Relaxed structures from a DFT study of an O vacancy near the interface of Si4O5N2 on Si(001)

They can include metastable forms and reference structures, such as a clean host or a free molecule. Learned potentials proposed many of the starting structures, and made any amorphous part.

A reaction's end (H6N22O53Si154), relaxed in HSE06:
235
Lattice="11.5491 0 0 0 11.5491 0 -0.5436 -0.5228 28.8671" pbc="T T T"
O 10.922 7.27 0.134
O 3.303 11.322 0.343
O 0.399 11.358 0.331
Si 9.311 3.82 0.548
Si 10.307 11.412 0.526
O 5.154 6.036 0.616
Si 4.944 11.25 0.629
Si 2.2 3.572 0.675
Si 4.579 7.545 0.679
Si 5.177 3.293 0.83
Si 9.488 7.442 0.984
Si 2.281 7.593 1.047
Si 1.851 11.359 1.143
Si 9.573 1.789 1.828
O 5.558 8.082 1.863
Si 9.569 9.569 1.973
Si 5.484 1.464 2.138
Si 5.474 5.241 2.052
Si 1.811 5.532 2.056
Si 9.402 5.508 2.209
Si 1.852 1.837 2.253
Si 5.541 9.673 2.301
Si 1.826 9.433 2.404
Si 7.587 1.729 3.27
Si 11.363 1.87 3.428
Si 7.411 5.604 3.414
Si 11.41 5.566 3.441
Si 7.628 9.658 3.399
Si 3.664 5.574 3.533
Si 11.346 9.464 3.537
Si 3.71 1.734 3.65
Si 3.7 9.583 3.76
Si 7.506 3.658 4.745
Si 7.51 7.614 4.709
Si 7.592 -0.055 4.829
Si 11.369 -0.086 4.801
Si 11.361 7.507 4.829
Si 3.712 3.697 4.937
Si 11.384 3.715 4.877
Si 3.709 7.53 4.894
Si 3.652 -0.085 5.077
Si 5.672 -0.102 6.243
Si 9.482 -0.084 6.211
Si 5.657 3.689 6.235
Si 9.419 3.716 6.179
Si 9.412 7.55 6.151
Si 1.742 7.551 6.202
Si 5.655 7.573 6.199
Si 1.673 -0.093 6.272
Si 1.753 3.7 6.252
Si 1.714 9.494 7.55
Si 9.449 9.499 7.525
Si 1.729 1.803 7.633
Si 5.641 1.79 7.622
Si 9.459 1.815 7.595
Si 1.752 5.648 7.593
Si 5.658 5.647 7.569
Si 9.424 5.649 7.555
Si 5.63 9.501 7.57
Si 3.686 1.782 8.943
Si 3.705 5.659 8.93
Si 11.36 5.659 8.938
Si 3.655 9.52 8.882
Si 7.548 9.518 8.933
Si 11.362 9.511 8.918
Si 7.549 1.793 8.983
Si 11.37 1.808 8.982
Si 7.542 5.659 8.967
Si -0.17 -0.135 10.33
Si 3.661 -0.144 10.299
Si -0.169 3.732 10.313
Si 3.691 3.711 10.282
Si 7.536 3.727 10.312
Si -0.169 7.614 10.286
Si 3.665 7.624 10.267
Si 7.541 7.61 10.301
Si 7.533 -0.134 10.353
Si 9.473 7.639 11.649
Si 5.587 7.691 11.621
Si 1.766 -0.141 11.707
Si 5.561 -0.132 11.683
Si 9.471 -0.125 11.715
Si 1.773 3.704 11.657
Si 5.602 3.731 11.654
Si 9.457 3.703 11.657
Si 1.752 7.594 11.668
Si 5.536 5.742 12.88
Si 9.515 5.673 12.901
Si 5.56 1.797 13.025
Si 1.763 5.633 12.99
Si 1.744 1.796 13.069
Si 9.451 1.806 13.071
Si 1.804 9.49 13.1
Si 5.613 9.546 13.127
Si 9.462 9.515 13.105
Si 7.523 5.814 14.062
Si -0.172 5.532 14.33
Si 3.687 5.742 14.347
Si 7.48 1.748 14.382
Si 3.668 1.875 14.442
Si -0.139 9.443 14.441
Si -0.18 1.773 14.46
Si 3.71 9.482 14.548
Si 7.555 9.647 14.523
Si 7.313 3.881 15.279
Si 7.518 7.579 15.613
Si -0.067 7.436 15.678
Si -0.197 -0.188 15.804
Si 3.737 -0.054 15.79
Si 3.594 3.873 15.765
Si -0.26 3.679 15.868
Si 3.69 7.519 15.945
Si 7.618 0.006 16.055
Si 9.042 3.868 16.743
Si 5.617 4.47 16.801
Si 9.474 7.098 16.791
Si 1.749 0.236 16.976
H 1.73 1.734 16.999
Si 5.76 6.824 16.961
Si 1.702 4.45 17.121
Si 1.702 7.017 17.211
Si 5.57 -0.019 17.291
N 9.233 5.442 17.399
Si 9.667 -0.058 17.482
O 8.28 2.765 17.771
O 5.359 10.118 18.159
O 6.024 3.952 18.34
N 5.629 1.344 18.426
N 9.796 7.603 18.441
O 9.472 10.19 18.436
O 6.259 6.978 18.52
O 10.203 1.085 18.555
Si 6.88 2.598 18.603
O 1.988 3.694 18.554
Si 9.654 5.972 18.944
Si 1.836 -0.093 19.283
O 11.049 5.32 19.445
Si 1.786 8.251 19.405
O 3.395 8.63 19.388
Si 9.388 8.912 19.428
Si 4.407 9.905 19.48
N 3.543 -0.14 19.584
Si 4.52 1.286 19.786
N 1.04 1.443 19.913
Si 7.117 7.053 19.892
N 1.16 9.898 19.868
Si 10.869 1.266 20.042
Si 1.908 2.996 20.018
N 7.798 8.648 20.01
O 7.383 2.299 20.103
N 8.445 5.903 20.122
O 1.301 7.028 20.462
N 3.464 2.484 20.568
O 5.381 9.646 20.745
O 7.523 -0.328 20.803
Si 0.404 5.641 20.757
O 10.382 8.979 20.755
O 10.659 -0.081 20.894
O 10.148 2.42 20.926
H 6.122 6.84 20.946
O 1.291 4.248 20.955
Si 6.979 9.717 21.046
Si -0.039 10.113 21.105
Si 7.025 1.163 21.225
N 5.347 1.124 21.333
Si 8.998 5.628 21.722
N 10.74 5.867 21.998
H 2.89 0.482 22.084
Si 3.863 1.576 22.067
O 8.635 4.129 22.2
Si 9.238 2.638 22.27
O 7.97 1.632 22.448
O 8.078 6.671 22.553
O 7.26 9.242 22.581
O 0.669 10.296 22.572
Si 7.201 7.794 23.306
O 5.62 7.396 23.371
O 3.942 2.02 23.634
O 10.129 2.437 23.591
H 1.27 4.759 23.69
Si 10.947 6.159 23.691
O 10.779 7.741 24.047
Si 1.031 10.843 24.089
H 7.064 4.366 24.342
N 0.843 5.454 24.286
O 3.225 8.066 24.339
O 2.512 -0.078 24.365
O 9.632 5.536 24.429
O 0.022 0.487 24.492
Si 4.703 7.495 24.698
Si 3.583 1.023 24.91
Si 10.508 1.618 24.924
N 7.812 7.743 24.907
N 0.879 9.458 25.084
N 7.105 4.944 25.167
Si 8.375 6.085 25.298
Si 10.906 8.735 25.328
O 4.913 0.253 25.417
O 4.603 6.018 25.391
Si 2.188 8.473 25.537
O 9.783 9.881 25.465
O 9.248 0.887 25.63
N 5.366 8.613 25.827
Si 1.336 5.522 25.941
O -0.455 2.694 25.971
Si 7.048 8.825 26.031
N 7.271 10.547 26.038
O 3.047 1.939 26.131
Si 5.738 5.136 26.175
O 1.805 7.045 26.205
Si 8.905 10.991 26.271
O 2.464 4.443 26.367
Si 5.923 -0.09 26.657
O 10.908 7.876 26.691
O 2.941 9.345 26.657
N 5.095 3.669 26.801
N 8.87 6.156 26.919
Si 3.4 3.281 27.008
N -0.013 5.213 26.975
Si 4.439 9.093 27.179
O 6.467 1.292 27.308
Si -0.395 3.57 27.325
O 6.305 6.019 27.425
Si 10.462 6.484 27.399
O 7.453 8.37 27.541
Si 6.063 2.744 27.939
Si 7.638 6.79 27.933
N 5.082 10.534 27.881
O 9.223 10.988 27.864
O 9.84 3.527 28.231
O 4.375 7.898 28.246
O 0.694 2.842 28.254
O 7.405 3.424 28.523
H 1.217 7.292 28.555
N 3.179 3 28.726
